Relaxed structures from a DFT study of interstitial Si near the interface of SiO2 on Si3N4

They can include metastable forms and reference structures, such as a clean host or a free molecule. Learned potentials proposed many of the starting structures, and made any amorphous part.

A periodic cell (H11N81O75Si98), relaxed in r2SCAN:
265
Lattice="11.3 0 0 0 11.3 0 0.0291 0.0511 25.4063" pbc="T T T"
O 6.319 10.173 0.12
Si 6.889 8.651 0.234
O 10.519 10.651 0.231
O 9.008 5.911 0.343
N 1.747 6.454 0.322
Si 3.238 9.76 0.265
N 10.723 7.887 0.385
Si 9.617 2.359 0.689
O 4.981 5.948 0.795
N 4.191 8.392 0.805
N 1.685 9.299 0.799
O 11.087 3.038 0.87
Si 1.148 2.102 1.028
Si 6.114 4.83 1.097
N 3.799 11.176 1.054
Si 5.534 10.956 1.259
N 8.334 3.192 1.399
Si 3.471 3.864 1.351
Si 9.989 6.661 1.388
N 6.277 1.092 1.61
O 2.541 2.577 1.702
N 5.08 3.543 1.746
N 9.254 0.924 1.77
N 6.646 8.001 1.825
Si 10.619 11.196 1.787
Si 1.487 6.131 1.947
Si 7.779 1.658 2.089
N 11.149 5.56 2.089
N 0.646 0.978 2.169
N 2.667 4.974 2.353
Si 5.051 8.451 2.357
N 7.055 5.33 2.46
Si 1.323 9.239 2.486
Si 5.506 2.181 2.742
N 11.03 9.846 2.695
N 9.13 7.139 2.846
N 5.231 10.094 2.778
Si 7.954 3.959 2.904
Si 3.777 11.05 2.851
Si 7.423 6.959 2.952
N 1.484 7.581 2.997
H 3.831 6.781 3.444
N 7.056 2.555 3.457
H 10.56 9.484 3.54
N 2.413 10.199 3.458
N 4.285 1.283 3.629
Si 10.834 4.756 3.587
N 4.494 7.509 3.689
Si 0.645 1.73 3.785
N 0.72 3.488 3.801
Si 2.276 4.258 3.865
N 9.293 4.131 3.969
H 9.652 1.83 4.169
Si 10.029 7.697 4.289
N 10.408 1.203 4.397
Si 1.398 7.04 4.648
N 6.999 7.276 4.638
N 2.331 5.684 4.738
N 11.072 6.181 4.701
N 1.9 1.164 4.874
N 3.362 3.543 4.973
Si 1.916 10.719 5.034
Si 3.484 1.887 5.097
Si 5.328 7.205 5.176
H 7.581 2.078 5.253
Si 8.762 3.91 5.639
N 0.343 10.384 5.604
Si 10.215 0.146 5.676
N 7.462 4.892 5.881
Si 3.304 5.027 5.949
N 8.242 2.288 6.013
N 4.855 5.691 5.955
Si 7.786 6.536 6.002
N 1.885 7.783 6.11
N 9.366 7.335 6.196
N 3.031 10.161 6.238
N 8.97 10.494 6.325
H 5.517 10.699 6.357
H 0.22 1.468 6.549
Si 10.758 6.061 6.474
N 5.089 8.321 6.524
N 4.117 1.532 6.675
N 10.036 4.497 6.672
Si 3.357 8.494 6.779
Si 4.257 11.135 6.944
N 10.853 0.922 7.135
Si 9.289 8.903 7.054
Si 5.993 5.16 7.227
Si 0.456 10.561 7.304
N 2.295 5.132 7.364
Si 7.447 2.346 7.544
N 6.971 6.631 7.48
N 6.067 3.401 7.614
Si 1.592 6.745 7.597
Si 8 10.821 7.797
N 6.787 0.752 7.932
Si 6.298 8.131 7.874
N 7.728 9.111 7.87
N 10.831 9.266 7.974
Si 4.648 2.529 8.092
N 1.59 0.188 8.191
N 0.54 3.127 8.219
Si 10.217 3.812 8.235
N 3.082 7.598 8.229
Si 0.523 1.476 8.534
N 8.922 2.692 8.512
Si 1.945 4.044 8.608
N 4.958 5.461 8.687
N 4.195 10.82 8.677
N 3.223 3.027 8.888
N 0.652 6.981 9.118
Si 5.643 0.318 9.243
N 8.918 11.192 9.2
Si 4.257 6.899 9.311
N 5.524 8.125 9.445
Si 0.297 8.607 9.387
H 5.362 4.958 9.473
Si 2.605 10.943 9.46
N 10.228 4.849 9.591
Si 9.352 1.51 9.667
N 5.077 1.809 9.715
N 1.726 9.546 9.928
N 11.042 1.266 10.028
H 9.313 5.079 9.956
N 1.665 4.733 10.178
Si 0.257 5.722 10.245
N 6.47 10.591 10.289
Si 3.557 2.268 10.427
N 2.382 0.975 10.677
Si 8.046 11.139 10.684
Si 5.831 9.083 10.826
N 8.382 1.554 11.04
N 3.839 6.431 10.961
H 8.821 7.071 11.029
N 10.913 8.72 10.954
Si 2.914 4.974 11.331
Si 0.64 0.829 11.423
Si 1.2 9.199 11.526
N 3.666 3.437 11.719
Si 9.988 7.543 11.791
N 11.153 6.232 11.874
O 7.011 8.692 11.922
N 4.441 9.146 11.903
N 8.689 10.707 12.237
Si 3.767 7.578 12.263
N 0.957 10.664 12.33
N 2.049 7.973 12.422
Si 9.057 1.117 12.537
N 10.76 1.555 12.631
O 2.233 5.38 12.77
O 5.638 4.691 12.91
Si 1.154 6.577 12.949
Si 7.407 9.888 12.997
N 6.07 11.027 13.032
Si 4.541 3.509 13.247
N 9.615 8.154 13.345
Si 4.59 10.208 13.31
H 10.163 8.987 13.536
O 5.41 2.209 13.604
O 3.264 11.125 13.551
O 8.039 1.563 13.739
N 4.674 7.003 13.709
Si 6.032 5.919 13.889
O 7.48 6.713 13.892
Si 1.708 10.736 13.853
Si 6.486 1.095 13.98
Si 0.117 1.87 14.157
O 1.234 3.03 14.156
O 0.83 6.844 14.527
Si 8.412 7.918 14.533
O 3.621 3.735 14.615
O 0.89 0.536 14.676
O 1.544 9.395 14.705
N 7.545 9.405 14.65
N 4.824 9.497 14.888
O 10.286 2.236 15.227
Si 4.52 7.86 15.205
O 6.21 5.115 15.304
Si 2.264 3.268 15.403
O 6.346 0.479 15.49
Si 1.545 7.974 15.463
Si 6.255 10.137 15.638
O 3.061 7.548 15.812
O 9.112 7.758 15.979
O 2.442 1.855 16.238
O 5.652 7.364 16.289
O 1.517 4.331 16.433
Si 6.342 5.935 16.689
Si 10.252 2.003 16.821
O 10.503 5.767 16.811
O 0.837 8.198 16.888
O 8.753 1.55 17.138
Si 9.305 6.763 17.234
O 0.089 0.961 17.274
O 7.831 6.062 17.324
O 6.134 9.905 17.25
Si 1.697 0.884 17.364
Si 0.22 4.655 17.4
O 1.97 10.56 17.464
O 10.591 3.358 17.603
O 5.468 5.117 17.733
Si 1.221 9.24 18.084
O 4.686 2.779 18.354
Si 7.972 1.77 18.525
O 7.275 3.233 18.581
Si 5.832 10.744 18.612
O 6.843 0.671 18.675
O 2.266 1.558 18.728
Si 5.802 3.898 18.724
O 9.673 7.479 18.657
O 11.086 9.69 18.699
O 4.381 0.146 18.753
O 0.625 5.13 18.879
Si 3.835 1.631 19.118
O 2.1 8.403 19.188
Si 9.986 8.828 19.524
O 9.058 1.481 19.679
O 8.567 9.559 19.761
O 6.037 9.83 19.941
O 5.746 4.612 20.169
O 3.844 6.55 20.181
Si 0.755 4.979 20.483
Si 2.521 7.467 20.462
O 3.945 2.108 20.657
O 1.855 3.809 20.695
Si 7.383 9.837 20.849
O 1.332 6.442 20.932
O 10.633 8.737 21.022
Si 4.843 5.609 21.069
Si 8.987 0.985 21.216
O 10.667 4.548 21.267
Si 3.145 3.24 21.487
O 7.686 11.321 21.481
O 10.265 0.062 21.572
O 2.921 8.455 21.695
O 8.972 2.407 22.002
O 3.997 4.542 21.958
O 5.783 6.543 21.972
O 7.281 8.712 22.011
Si 10.863 9.956 22.1
O 1.143 10.262 22.332
Si 10.043 3.555 22.436
O 2.661 2.447 22.784
Si 6.805 7.409 22.87
Si 2.218 9.209 22.929
O 11.281 2.684 22.986
O 8.079 6.483 23.265
O 10.146 9.454 23.453
Si 1.413 2.944 23.647
O 9.319 4.333 23.667
O 1.472 4.623 23.702
O 1.307 8.14 23.75
O 3.674 6.559 24.008
O 3.256 9.838 24.019
Si 8.324 5.366 24.425
N 6.117 7.8 24.393
Si 2.536 5.508 24.565
H 9.437 1.964 24.722
O 1.527 1.914 24.893
O 6.919 4.769 25.037
Si 9.974 9.299 25.049
Si 4.704 7.188 25.13
O 3.343 4.252 25.202
Si 1.075 7.996 25.338
O 8.454 8.919 25.317

A periodic cell (H11N81O75Si98, charge +1, net moment 1 μB), relaxed in r2SCAN:
265
Lattice="11.3 0 0 0 11.3 0 0.0291 0.0511 25.4063" pbc="T T T"
O 6.31 10.187 0.126
Si 6.87 8.661 0.221
N 1.732 6.456 0.327
Si 3.226 9.765 0.265
O 10.481 10.64 0.262
O 8.993 5.916 0.353
N 10.716 7.906 0.412
Si 9.617 2.361 0.703
O 4.979 5.961 0.806
N 4.181 8.397 0.804
N 1.677 9.298 0.814
O 11.09 3.023 0.928
Si 1.149 2.077 1.044
Si 6.11 4.839 1.099
N 3.782 11.183 1.059
Si 5.519 10.963 1.265
N 8.329 3.196 1.403
Si 3.466 3.861 1.355
Si 9.994 6.653 1.367
N 6.267 1.095 1.627
O 2.536 2.574 1.718
N 9.249 0.934 1.795
N 5.076 3.557 1.764
N 6.637 8.02 1.822
Si 10.607 11.202 1.808
Si 1.485 6.132 1.949
Si 7.77 1.665 2.097
N 11.139 5.565 2.094
N 0.655 0.941 2.193
N 2.66 4.975 2.358
Si 5.033 8.458 2.354
N 7.076 5.351 2.454
Si 1.304 9.244 2.499
H 10.287 9.102 2.553
Si 5.498 2.188 2.755
N 10.967 9.824 2.758
N 5.205 10.097 2.785
Si 7.953 3.966 2.905
Si 7.399 6.983 2.945
N 9.139 7.21 2.858
Si 3.755 11.056 2.851
N 1.459 7.585 3.012
H 3.869 6.739 3.417
N 7.051 2.569 3.463
N 2.373 10.213 3.46
N 4.272 1.285 3.634
Si 10.85 4.723 3.57
N 4.473 7.51 3.686
Si 0.652 1.722 3.805
N 0.737 3.482 3.809
Si 2.295 4.251 3.871
N 9.303 4.141 3.962
H 9.652 1.83 4.162
Si 10.019 7.546 4.319
N 10.414 1.22 4.407
N 6.979 7.296 4.618
N 2.356 5.674 4.746
N 11.103 6.175 4.702
Si 1.461 7.039 4.661
N 1.897 1.158 4.899
N 3.372 3.536 4.985
Si 3.487 1.879 5.113
Si 1.908 10.711 5.052
Si 5.316 7.213 5.172
H 7.581 2.088 5.257
Si 8.769 3.913 5.633
N 0.33 10.354 5.61
Si 10.22 0.149 5.671
N 7.473 4.908 5.841
N 8.247 2.299 6.013
Si 3.325 5.018 5.964
N 4.87 5.695 5.956
Si 7.776 6.551 5.961
N 9.368 7.424 6.051
N 1.901 7.782 6.129
N 3.047 10.16 6.232
N 8.962 10.516 6.313
H 5.528 10.698 6.36
H 0.24 1.455 6.55
Si 10.803 6.035 6.496
N 5.105 8.322 6.525
N 4.13 1.533 6.682
N 10.036 4.506 6.672
Si 3.381 8.507 6.792
Si 9.289 8.943 7.043
Si 4.271 11.138 6.95
N 10.861 0.92 7.132
Si 6.013 5.168 7.228
Si 0.445 10.562 7.316
N 2.306 5.139 7.372
Si 7.458 2.351 7.548
N 7.015 6.642 7.463
N 6.082 3.411 7.607
Si 1.652 6.758 7.638
Si 8.001 10.836 7.804
N 6.788 0.762 7.93
Si 6.319 8.133 7.878
N 7.742 9.119 7.861
N 10.82 9.259 7.972
Si 4.663 2.534 8.099
N 1.595 0.184 8.183
N 0.548 3.131 8.209
Si 10.224 3.814 8.244
N 3.118 7.608 8.241
Si 0.534 1.479 8.537
N 8.932 2.696 8.512
Si 1.952 4.044 8.618
N 4.992 5.474 8.684
N 4.201 10.819 8.678
N 3.237 3.037 8.888
N 0.673 6.984 9.114
Si 5.649 0.32 9.249
N 8.927 11.198 9.197
Si 4.291 6.903 9.329
N 5.556 8.125 9.447
Si 0.295 8.607 9.391
H 5.382 4.955 9.466
Si 2.608 10.944 9.461
N 10.237 4.863 9.585
Si 9.362 1.514 9.672
N 5.086 1.814 9.713
N 1.724 9.547 9.92
N 11.051 1.272 10.026
H 9.327 5.059 9.983
N 1.675 4.737 10.18
Si 0.269 5.726 10.252
N 6.484 10.592 10.282
Si 3.565 2.272 10.432
N 2.386 0.98 10.666
Si 8.057 11.143 10.69
Si 5.849 9.087 10.835
N 8.391 1.558 11.04
N 3.856 6.43 10.962
H 8.826 7.063 11.035
N 10.915 8.716 10.954
Si 2.927 4.974 11.338
Si 0.643 0.833 11.43
Si 1.206 9.198 11.526
N 3.672 3.436 11.721
Si 9.989 7.54 11.8
N 11.163 6.234 11.874
O 7.031 8.697 11.922
N 4.454 9.147 11.898
N 8.701 10.712 12.239
Si 3.779 7.58 12.269
N 0.967 10.665 12.325
N 2.058 7.972 12.412
Si 9.066 1.123 12.542
N 10.77 1.561 12.63
O 2.243 5.382 12.77
O 5.637 4.693 12.913
Si 1.164 6.579 12.953
Si 7.422 9.891 13.005
N 6.083 11.028 13.027
Si 4.546 3.509 13.258
N 9.618 8.152 13.35
Si 4.602 10.211 13.311
O 3.273 11.127 13.539
O 5.414 2.206 13.601
H 10.179 8.973 13.555
O 8.044 1.569 13.738
N 4.677 7.006 13.711
Si 6.035 5.919 13.896
O 7.481 6.714 13.893
Si 1.719 10.738 13.852
Si 6.493 1.097 13.982
Si 0.124 1.874 14.162
O 1.236 3.036 14.164
O 0.838 6.849 14.526
Si 8.413 7.914 14.54
O 3.623 3.732 14.62
O 0.899 0.537 14.67
O 1.556 9.394 14.697
N 7.552 9.406 14.655
N 4.831 9.5 14.886
O 10.284 2.227 15.225
Si 4.525 7.863 15.21
O 6.21 5.115 15.308
Si 2.267 3.269 15.414
O 6.352 0.48 15.489
Si 1.551 7.978 15.467
Si 6.26 10.138 15.643
O 3.067 7.551 15.817
O 9.114 7.754 15.983
O 2.441 1.853 16.244
O 5.66 7.367 16.288
O 1.523 4.334 16.442
Si 6.343 5.935 16.694
Si 10.249 1.999 16.821
O 10.509 5.768 16.818
O 0.837 8.203 16.887
O 8.749 1.55 17.141
Si 9.305 6.758 17.239
O 0.086 0.955 17.272
O 7.833 6.057 17.327
O 6.13 9.909 17.253
Si 1.693 0.884 17.37
Si 0.222 4.653 17.405
O 1.97 10.561 17.47
O 10.592 3.355 17.599
O 5.463 5.123 17.739
Si 1.217 9.242 18.087
O 4.674 2.784 18.363
Si 7.964 1.775 18.525
O 7.266 3.236 18.579
Si 5.825 10.748 18.614
O 6.841 0.671 18.681
O 2.257 1.56 18.736
Si 5.793 3.9 18.726
O 9.669 7.477 18.663
O 11.082 9.692 18.701
O 4.375 0.149 18.757
O 0.622 5.121 18.889
Si 3.825 1.632 19.124
O 2.089 8.401 19.195
Si 9.979 8.83 19.521
O 9.048 1.494 19.686
O 8.562 9.562 19.763
O 6.028 9.83 19.942
O 5.736 4.608 20.175
O 3.834 6.547 20.189
Si 0.746 4.975 20.491
Si 2.51 7.462 20.465
O 3.933 2.104 20.668
O 1.837 3.801 20.721
Si 7.375 9.84 20.846
O 1.322 6.438 20.942
O 10.625 8.742 21.024
Si 4.832 5.603 21.071
Si 8.972 0.991 21.219
O 10.656 4.548 21.28
Si 3.137 3.235 21.498
O 7.677 11.32 21.487
O 10.255 0.073 21.579
O 2.909 8.45 21.703
O 8.956 2.408 22.018
O 3.986 4.54 21.969
O 5.772 6.535 21.982
O 7.274 8.714 22.012
Si 10.854 9.965 22.089
O 1.132 10.269 22.338
Si 10.033 3.553 22.44
O 2.658 2.446 22.804
Si 6.795 7.411 22.861
Si 2.204 9.212 22.925
O 11.265 2.678 23.001
O 8.071 6.49 23.276
O 10.14 9.462 23.453
Si 1.399 2.934 23.653
O 9.316 4.332 23.685
O 1.452 4.614 23.727
O 1.29 8.147 23.758
O 3.659 6.559 24.016
O 3.239 9.84 24.025
Si 8.312 5.365 24.421
N 6.103 7.806 24.389
Si 2.526 5.503 24.567
H 9.459 1.96 24.737
O 1.507 1.903 24.907
O 6.911 4.772 25.044
Si 9.955 9.303 25.035
Si 4.694 7.192 25.127
O 3.342 4.255 25.211
Si 1.072 8.003 25.342
O 8.443 8.911 25.327

A periodic cell (H11N81O75Si98, charge +1, net moment 1 μB), relaxed in r2SCAN:
265
Lattice="11.3 0 0 0 11.3 0 0.0291 0.0511 25.4063" pbc="T T T"
O 6.276 10.156 0.121
Si 6.852 8.64 0.209
N 1.764 6.477 0.319
Si 3.191 9.745 0.284
O 10.486 10.61 0.31
O 8.973 5.905 0.367
N 10.697 7.886 0.414
Si 9.611 2.267 0.676
O 4.979 5.937 0.775
N 4.16 8.371 0.781
O 11.059 2.969 0.931
N 1.653 9.28 0.857
Si 1.13 2.037 1.048
Si 6.1 4.803 1.064
N 3.756 11.156 1.08
N 8.279 3.105 1.286
Si 3.458 3.845 1.313
Si 5.487 10.918 1.271
Si 9.989 6.637 1.383
N 6.247 1.04 1.621
O 2.526 2.566 1.684
N 5.066 3.52 1.718
N 9.248 0.883 1.836
N 6.605 7.981 1.803
Si 1.51 6.153 1.941
Si 10.606 11.143 1.867
N 11.181 5.544 2.005
Si 7.755 1.6 2.072
N 0.653 0.907 2.216
N 2.706 4.992 2.325
Si 4.996 8.412 2.331
N 7.078 5.286 2.431
Si 1.284 9.204 2.551
Si 5.496 2.163 2.72
Si 8.011 3.895 2.79
N 10.957 9.782 2.842
N 5.176 10.043 2.791
Si 7.357 6.93 2.902
N 9.106 7.13 2.886
H 10.251 9.052 2.856
Si 3.734 11.024 2.871
N 1.468 7.559 3.06
N 7.055 2.555 3.412
H 3.639 6.8 3.351
Si 10.946 4.66 3.452
N 2.355 10.195 3.494
N 4.286 1.264 3.628
N 4.385 7.425 3.617
N 0.843 3.469 3.734
N 9.453 3.904 3.739
Si 0.689 1.735 3.817
Si 2.358 4.26 3.826
H 9.68 1.804 4.07
N 10.471 1.341 4.482
Si 9.619 6.79 4.514
N 6.782 7.334 4.579
N 2.378 5.67 4.739
N 11.12 6.075 4.656
Si 1.327 6.941 4.707
N 1.927 1.157 4.897
N 3.404 3.522 4.96
Si 3.502 1.864 5.095
Si 5.158 7.147 5.114
Si 1.855 10.73 5.069
H 7.376 2.53 5.216
N 8.539 5.603 5.242
Si 9.065 4.014 5.47
Si 8.046 9.475 5.637
N 0.293 10.392 5.654
Si 10.294 0.326 5.78
N 9.12 8.018 5.779
Si 7.709 6.807 5.937
N 8.031 2.775 5.97
Si 3.265 4.954 5.955
N 4.832 5.625 6.012
N 8.762 10.948 6.125
N 1.798 7.684 6.218
N 3.018 10.157 6.226
H 5.496 10.707 6.332
H 10.978 4.862 6.356
N 4.942 8.254 6.454
N 10.266 4.196 6.631
N 4.153 1.549 6.68
Si 3.266 8.529 6.764
Si 4.247 11.143 6.947
N 7.368 9.321 7.332
N 10.726 0.749 7.359
N 2.249 5.122 7.378
Si 5.745 5.257 7.445
N 6.902 6.601 7.391
Si 0.389 10.571 7.359
Si 7.477 2.494 7.565
N 6.067 3.548 7.68
Si 1.83 6.748 7.745
Si 9.747 7.986 7.702
Si 7.999 10.914 7.713
Si 6.147 8.179 7.766
N 6.819 0.886 7.933
N 11.002 9.171 8.033
Si 4.689 2.533 8.103
N 1.647 0.126 8.176
Si 10.301 3.72 8.244
N 0.621 3.066 8.302
N 3.15 7.681 8.302
Si 0.552 1.404 8.449
N 8.965 2.649 8.489
Si 1.968 4.012 8.659
N 4.246 10.839 8.669
N 3.299 3.077 8.906
N 4.856 5.539 8.854
N 0.654 6.911 9.021
Si 5.692 0.362 9.226
N 8.895 11.039 9.156
N 5.579 8.166 9.427
Si 0.481 8.582 9.445
Si 4.266 7.016 9.452
Si 2.654 10.956 9.467
Si 9.428 1.372 9.562
N 10.268 4.791 9.585
H 5.211 4.966 9.611
N 5.12 1.838 9.725
N 11.096 1.166 9.991
H 9.35 4.971 9.968
N 1.871 9.512 9.998
N 1.722 4.76 10.203
Si 0.27 5.672 10.256
N 6.481 10.609 10.269
Si 3.6 2.286 10.444
N 2.437 0.989 10.676
Si 8.071 11.1 10.667
Si 5.855 9.126 10.843
N 8.455 1.495 10.944
N 3.857 6.49 11.047
H 8.888 7.104 11.008
N 11.033 8.689 10.971
Si 0.673 0.841 11.412
Si 2.947 4.993 11.382
Si 1.279 9.22 11.59
N 3.71 3.462 11.734
Si 10.046 7.55 11.797
N 11.203 6.226 11.872
O 7.043 8.709 11.908
N 4.473 9.168 11.929
N 8.725 10.697 12.222
N 1.003 10.693 12.346
Si 3.803 7.618 12.358
Si 9.101 1.122 12.473
N 2.089 7.989 12.497
N 10.794 1.579 12.605
O 2.26 5.385 12.813
O 5.649 4.724 12.944
Si 1.183 6.584 12.988
Si 7.444 9.899 13.001
N 6.109 11.044 13.024
Si 4.57 3.524 13.28
N 9.66 8.156 13.347
Si 4.627 10.243 13.338
O 5.447 2.225 13.606
H 10.211 8.985 13.552
O 3.295 11.148 13.579
O 8.074 1.601 13.656
N 4.707 7.033 13.768
Si 6.062 5.943 13.929
O 7.511 6.729 13.892
Si 1.733 10.769 13.882
Si 6.54 1.119 13.96
Si 0.121 1.895 14.151
O 1.239 3.055 14.171
Si 8.45 7.924 14.538
O 3.637 3.732 14.634
O 0.848 6.86 14.558
N 7.586 9.415 14.648
O 0.897 0.567 14.679
O 1.548 9.426 14.728
N 4.869 9.532 14.91
O 10.276 2.236 15.214
O 6.241 5.147 15.339
Si 4.549 7.902 15.26
Si 2.273 3.274 15.423
O 6.428 0.506 15.471
Si 1.556 8.005 15.491
Si 6.311 10.168 15.646
O 3.079 7.6 15.84
O 9.136 7.761 15.986
O 2.449 1.858 16.248
O 5.675 7.395 16.336
O 1.536 4.342 16.451
Si 6.361 5.96 16.731
Si 10.251 2.008 16.812
O 10.523 5.78 16.826
O 0.837 8.217 16.909
O 8.754 1.557 17.144
O 0.089 0.966 17.266
Si 9.327 6.775 17.253
O 6.175 9.944 17.254
Si 1.696 0.893 17.377
Si 0.231 4.659 17.412
O 7.851 6.084 17.358
O 1.974 10.571 17.483
O 10.595 3.365 17.587
O 5.473 5.138 17.758
Si 1.223 9.255 18.111
O 4.681 2.79 18.364
Si 7.975 1.79 18.532
O 7.278 3.253 18.578
Si 5.838 10.767 18.619
O 4.38 0.158 18.749
O 6.84 0.7 18.7
O 2.261 1.572 18.74
Si 5.8 3.904 18.735
O 9.694 7.494 18.672
O 11.094 9.711 18.73
O 0.625 5.119 18.897
Si 3.83 1.64 19.127
O 2.096 8.407 19.21
Si 9.986 8.845 19.541
O 9.057 1.502 19.69
O 8.563 9.572 19.762
O 6.032 9.838 19.939
O 5.732 4.598 20.187
O 3.833 6.55 20.206
Si 0.745 4.975 20.501
Si 2.509 7.465 20.482
O 3.934 2.106 20.672
O 1.838 3.802 20.728
Si 7.376 9.843 20.848
O 1.319 6.44 20.951
O 10.612 8.749 21.049
Si 4.832 5.598 21.081
Si 8.966 0.999 21.224
O 10.653 4.549 21.283
Si 3.135 3.233 21.508
O 7.671 11.326 21.486
O 10.245 0.08 21.59
O 2.896 8.455 21.721
O 8.943 2.416 22.018
O 3.984 4.537 21.979
O 5.789 6.526 21.973
O 7.279 8.71 22.007
Si 10.84 9.975 22.114
O 1.119 10.28 22.347
Si 10.032 3.55 22.443
O 2.654 2.445 22.813
Si 6.808 7.402 22.855
Si 2.183 9.218 22.94
O 11.264 2.664 22.985
O 8.088 6.488 23.275
O 10.122 9.485 23.478
Si 1.388 2.924 23.659
O 9.326 4.322 23.696
O 1.424 4.609 23.731
O 1.259 8.161 23.768
O 3.652 6.547 23.981
O 3.207 9.846 24.045
Si 8.318 5.359 24.422
N 6.097 7.79 24.372
Si 2.513 5.504 24.55
H 9.512 1.816 24.72
O 1.482 1.88 24.903
O 6.904 4.765 25.011
Si 4.683 7.171 25.1
Si 9.943 9.293 25.061
O 3.333 4.247 25.173
O 8.426 8.907 25.342
Si 1.053 8.002 25.354
